Relaxed structures: Fm-3m CaF2(111) on P42/m La2Pd2O5(100)

6 cells of CaF2(111) on 2 of La2Pd2O5(100), with [1-21] along [010]; the film is strained by +0.5% and −2.5% in the plane and +1.2% along its normal. The learned potential PET-MAD placed the film on the substrate, for up to three pairs of terminations. DFT then relaxed up to 6 Å on each side of the interface, with the rest of the substrate held and the rest of the film rigid, and the same atoms of each slab alone.

The interface (36 Ca, 72 F, 32 La, 80 O and 32 Pd atoms), relaxed in r2SCAN+rVV10:
252
Lattice="0 6.6778 0 -11.2216 0 0 0 0 60.48" pbc="T T F"
O -7.139 0.408 7.476
O -1.528 0.408 7.476
La -5.772 1.923 8.181
La -0.161 1.923 8.181
O -9.805 3.99 8.7
O -4.194 3.99 8.7
O -6.981 3.913 8.75
O -1.371 3.913 8.75
La -8.243 5.958 9.007
La -2.632 5.958 9.007
Pd -8.46 2.702 9.467
Pd -2.849 2.702 9.467
O -9.842 1.311 9.996
O -4.231 1.311 9.996
Pd -11.174 4.626 10.034
Pd -5.563 4.626 10.034
O -7.08 1.349 10.123
O -1.47 1.349 10.123
Pd -5.613 2.057 11.345
Pd -0.002 2.057 11.345
O -9.751 5.348 11.304
O -7.036 5.35 11.267
O -4.14 5.348 11.304
O -1.426 5.35 11.267
Pd -8.397 3.996 11.958
Pd -2.786 3.996 11.958
La -8.425 0.708 12.252
La -2.814 0.708 12.252
O -9.839 2.719 12.677
O -6.96 2.724 12.697
O -4.229 2.719 12.677
O -1.349 2.724 12.697
La -5.611 4.918 13.3
La 0 4.918 13.3
O -9.819 0 14.013
O -7.013 0 14.013
O -4.208 0 14.013
O -1.403 0 14.013
La -5.611 1.76 14.726
La 0 1.76 14.726
O -9.862 3.973 15.351
O -6.971 3.973 15.351
O -4.251 3.973 15.351
O -1.36 3.973 15.351
La -8.416 5.965 15.773
La -2.805 5.965 15.773
Pd -8.416 2.705 16.077
Pd -2.805 2.705 16.077
O -9.776 1.339 16.718
O -7.056 1.339 16.718
O -4.165 1.339 16.718
O -1.445 1.339 16.718
Pd -5.611 4.614 16.718
Pd 0 4.614 16.718
Pd -5.611 2.064 17.986
Pd 0 2.064 17.986
O -9.776 5.339 17.986
O -7.056 5.339 17.986
O -4.165 5.339 17.986
O -1.445 5.339 17.986
Pd -8.416 3.973 18.626
Pd -2.805 3.973 18.626
La -8.416 0.713 18.931
La -2.805 0.713 18.931
O -9.862 2.705 19.352
O -6.971 2.705 19.352
O -4.251 2.705 19.352
O -1.36 2.705 19.352
La -5.611 4.918 19.978
La 0 4.918 19.978
O -9.819 0 20.691
O -7.013 0 20.691
O -4.208 0 20.691
O -1.403 0 20.691
La -5.611 1.76 21.404
La 0 1.76 21.404
O -9.862 3.973 22.029
O -6.971 3.973 22.029
O -4.251 3.973 22.029
O -1.36 3.973 22.029
La -8.416 5.965 22.45
La -2.805 5.965 22.45
Pd -8.416 2.705 22.755
Pd -2.805 2.705 22.755
O -9.776 1.339 23.395
O -7.056 1.339 23.395
O -4.165 1.339 23.395
O -1.445 1.339 23.395
Pd -5.611 4.614 23.396
Pd 0 4.614 23.396
Pd -5.611 2.064 24.663
Pd 0 2.064 24.663
O -9.776 5.339 24.664
O -7.056 5.339 24.664
O -4.165 5.339 24.664
O -1.445 5.339 24.664
Pd -8.416 3.973 25.304
Pd -2.805 3.973 25.304
La -8.416 0.713 25.608
La -2.805 0.713 25.608
O -9.862 2.705 26.03
O -6.971 2.705 26.03
O -4.251 2.705 26.03
O -1.36 2.705 26.03
La -5.611 4.918 26.655
La 0 4.918 26.655
O -9.819 0 27.368
O -7.013 0 27.368
O -4.208 0 27.368
O -1.403 0 27.368
La -5.611 1.76 28.081
La 0 1.76 28.081
O -9.892 3.959 28.699
O -6.982 3.959 28.692
O -4.255 3.967 28.704
O -1.391 3.965 28.728
La -8.424 5.968 29.121
La -2.789 6.004 29.172
Pd -8.436 2.687 29.417
Pd -2.828 2.693 29.454
Pd -5.612 4.633 30.025
O -9.784 1.322 30.094
O -7.086 1.323 30.059
O -4.179 1.329 30.121
O -1.482 1.32 30.075
Pd -0.017 4.615 30.07
Pd -5.662 2.036 31.321
Pd -0.058 2.027 31.327
O -9.776 5.334 31.27
O -7.069 5.377 31.304
O -4.13 5.355 31.29
O -1.373 5.358 31.47
Pd -8.416 3.964 31.883
Pd -2.765 3.981 31.952
La -8.531 0.718 32.345
La -3.081 0.723 32.57
O -9.854 2.708 32.614
O -7.066 2.661 32.65
O -4.246 2.736 32.627
O -1.428 2.647 32.664
La -5.601 4.655 33.083
La -11.026 4.644 33.256
O -9.563 6.237 33.934
O -4.646 6.449 33.969
F -2.725 1.247 35.115
F -7.223 0.915 35.389
F -9.157 3.961 35.444
F -1.338 4.364 35.359
F -5.343 4.078 35.468
F -10.993 0.999 35.742
Ca -9.085 6.422 36.122
Ca -5.313 6.489 36.128
Ca -3.324 3.17 36.217
Ca -7.222 3.011 36.312
Ca -1.502 6.553 36.447
Ca -10.878 3.059 36.536
F -5.137 1.928 36.988
F -7.192 5.291 36.968
F -3.401 5.404 36.97
F -9.002 1.927 37.217
F -10.891 5.308 37.175
F -1.601 2.115 37.279
F -7.101 3.121 38.621
F -3.457 3.218 38.649
F -5.291 6.468 38.61
F -9.006 6.446 38.716
F -1.558 6.495 38.719
F -10.871 3.133 38.798
Ca -5.266 2.017 39.44
Ca -7.147 5.354 39.427
Ca -8.991 1.979 39.515
Ca -1.565 2.055 39.549
Ca -10.864 5.37 39.514
Ca -3.446 5.374 39.473
F -10.9 0.898 40.302
F -7.112 0.897 40.28
F -3.432 0.914 40.277
F -8.979 4.217 40.289
F -5.295 4.243 40.285
F -1.562 4.262 40.291
F -9.021 2.051 41.849
F -5.281 2.051 41.849
F -1.54 2.051 41.849
F -10.892 5.39 41.849
F -7.151 5.39 41.849
F -3.41 5.39 41.849
Ca -10.892 0.927 42.651
Ca -7.151 0.927 42.651
Ca -3.411 0.927 42.651
Ca -9.021 4.266 42.651
Ca -5.281 4.266 42.651
Ca -1.54 4.266 42.651
F -10.892 3.142 43.454
F -7.151 3.142 43.454
F -3.41 3.142 43.454
F -9.021 6.481 43.454
F -5.281 6.481 43.454
F -1.54 6.481 43.454
F -10.892 0.938 45.019
F -7.151 0.938 45.019
F -3.41 0.938 45.019
F -9.021 4.277 45.019
F -5.281 4.277 45.019
F -1.54 4.277 45.019
Ca -10.892 3.153 45.822
Ca -7.151 3.153 45.822
Ca -3.411 3.153 45.822
Ca -9.021 6.492 45.822
Ca -5.281 6.492 45.822
Ca -1.54 6.492 45.822
F -9.021 2.029 46.624
F -5.281 2.029 46.624
F -1.54 2.029 46.624
F -10.892 5.368 46.624
F -7.151 5.368 46.624
F -3.41 5.368 46.624
F -10.892 3.174 48.19
F -7.151 3.174 48.19
F -3.41 3.174 48.19
F -9.021 6.513 48.19
F -5.281 6.513 48.19
F -1.54 6.513 48.19
Ca -9.024 2.054 48.998
Ca -5.283 2.054 48.998
Ca -1.543 2.054 48.998
Ca -10.894 5.393 48.998
Ca -7.154 5.393 48.998
Ca -3.413 5.393 48.998
F -10.891 0.933 49.799
F -7.151 0.933 49.799
F -3.41 0.933 49.799
F -9.021 4.272 49.799
F -5.28 4.272 49.799
F -1.54 4.272 49.799
F -9.017 2.084 51.34
F -5.277 2.084 51.34
F -1.536 2.084 51.34
F -10.888 5.423 51.34
F -7.147 5.423 51.34
F -3.407 5.423 51.34
Ca -10.889 0.96 52.149
Ca -7.149 0.96 52.149
Ca -3.409 0.96 52.149
Ca -9.019 4.299 52.149
Ca -5.279 4.299 52.149
Ca -1.538 4.299 52.149
F -10.888 3.193 52.979
F -7.147 3.193 52.979
F -3.407 3.193 52.979
F -9.018 6.532 52.979
F -5.277 6.532 52.979
F -1.537 6.532 52.979

The strained slab of Fm-3m CaF2(111) alone (36 Ca and 72 F atoms), relaxed in r2SCAN+rVV10:
108
Lattice="0 6.6778 0 -11.2216 0 0 0 0 30.72" pbc="T T F"
F -10.908 0.884 6.641
F -7.168 0.884 6.641
F -3.427 0.884 6.642
F -9.038 4.223 6.642
F -5.298 4.223 6.641
F -1.557 4.223 6.642
Ca -10.909 3.113 7.459
Ca -7.168 3.113 7.458
Ca -3.428 3.113 7.458
Ca -9.038 6.452 7.459
Ca -5.298 6.452 7.458
Ca -1.557 6.452 7.459
F -9.038 1.99 8.265
F -5.298 1.99 8.265
F -1.558 1.99 8.265
F -10.909 5.329 8.265
F -7.168 5.329 8.265
F -3.428 5.33 8.265
F -10.909 3.139 9.805
F -7.169 3.139 9.806
F -3.428 3.139 9.805
F -9.039 6.478 9.806
F -5.298 6.478 9.806
F -1.558 6.478 9.806
Ca -9.039 2.019 10.61
Ca -5.299 2.019 10.61
Ca -1.558 2.019 10.61
Ca -10.91 5.358 10.61
Ca -7.169 5.358 10.61
Ca -3.429 5.357 10.61
F -10.91 0.898 11.412
F -7.17 0.898 11.412
F -3.429 0.898 11.412
F -9.04 4.237 11.412
F -5.299 4.237 11.412
F -1.558 4.237 11.412
F -9.04 2.047 12.972
F -5.3 2.047 12.972
F -1.559 2.047 12.972
F -10.91 5.386 12.972
F -7.17 5.386 12.972
F -3.429 5.386 12.972
Ca -10.911 0.922 13.775
Ca -7.17 0.922 13.775
Ca -3.429 0.922 13.775
Ca -9.04 4.261 13.775
Ca -5.3 4.261 13.775
Ca -1.559 4.261 13.775
F -10.91 3.137 14.577
F -7.17 3.137 14.577
F -3.429 3.137 14.577
F -9.04 6.476 14.577
F -5.299 6.476 14.577
F -1.559 6.476 14.577
F -10.91 0.934 16.143
F -7.17 0.934 16.143
F -3.429 0.934 16.143
F -9.04 4.273 16.143
F -5.3 4.273 16.143
F -1.559 4.273 16.143
Ca -10.911 3.148 16.945
Ca -7.17 3.148 16.945
Ca -3.429 3.148 16.945
Ca -9.04 6.487 16.945
Ca -5.3 6.487 16.945
Ca -1.559 6.487 16.945
F -9.04 2.024 17.747
F -5.299 2.024 17.747
F -1.559 2.024 17.747
F -10.91 5.363 17.747
F -7.17 5.363 17.747
F -3.429 5.363 17.747
F -10.91 3.17 19.314
F -7.17 3.17 19.314
F -3.429 3.17 19.314
F -9.04 6.509 19.314
F -5.3 6.509 19.314
F -1.559 6.509 19.314
Ca -9.043 2.049 20.122
Ca -5.302 2.049 20.122
Ca -1.562 2.049 20.122
Ca -10.913 5.388 20.122
Ca -7.172 5.388 20.122
Ca -3.432 5.388 20.122
F -10.91 0.928 20.923
F -7.169 0.928 20.923
F -3.429 0.928 20.923
F -9.04 4.268 20.923
F -5.299 4.268 20.923
F -1.558 4.268 20.923
F -9.036 2.079 22.464
F -5.295 2.079 22.464
F -1.555 2.079 22.464
F -10.906 5.418 22.464
F -7.166 5.418 22.464
F -3.425 5.418 22.464
Ca -10.908 0.956 23.273
Ca -7.168 0.956 23.273
Ca -3.427 0.956 23.273
Ca -9.038 4.295 23.273
Ca -5.297 4.295 23.273
Ca -1.557 4.295 23.273
F -10.907 3.188 24.103
F -7.166 3.188 24.103
F -3.426 3.188 24.103
F -9.036 6.527 24.103
F -5.296 6.527 24.103
F -1.555 6.527 24.103
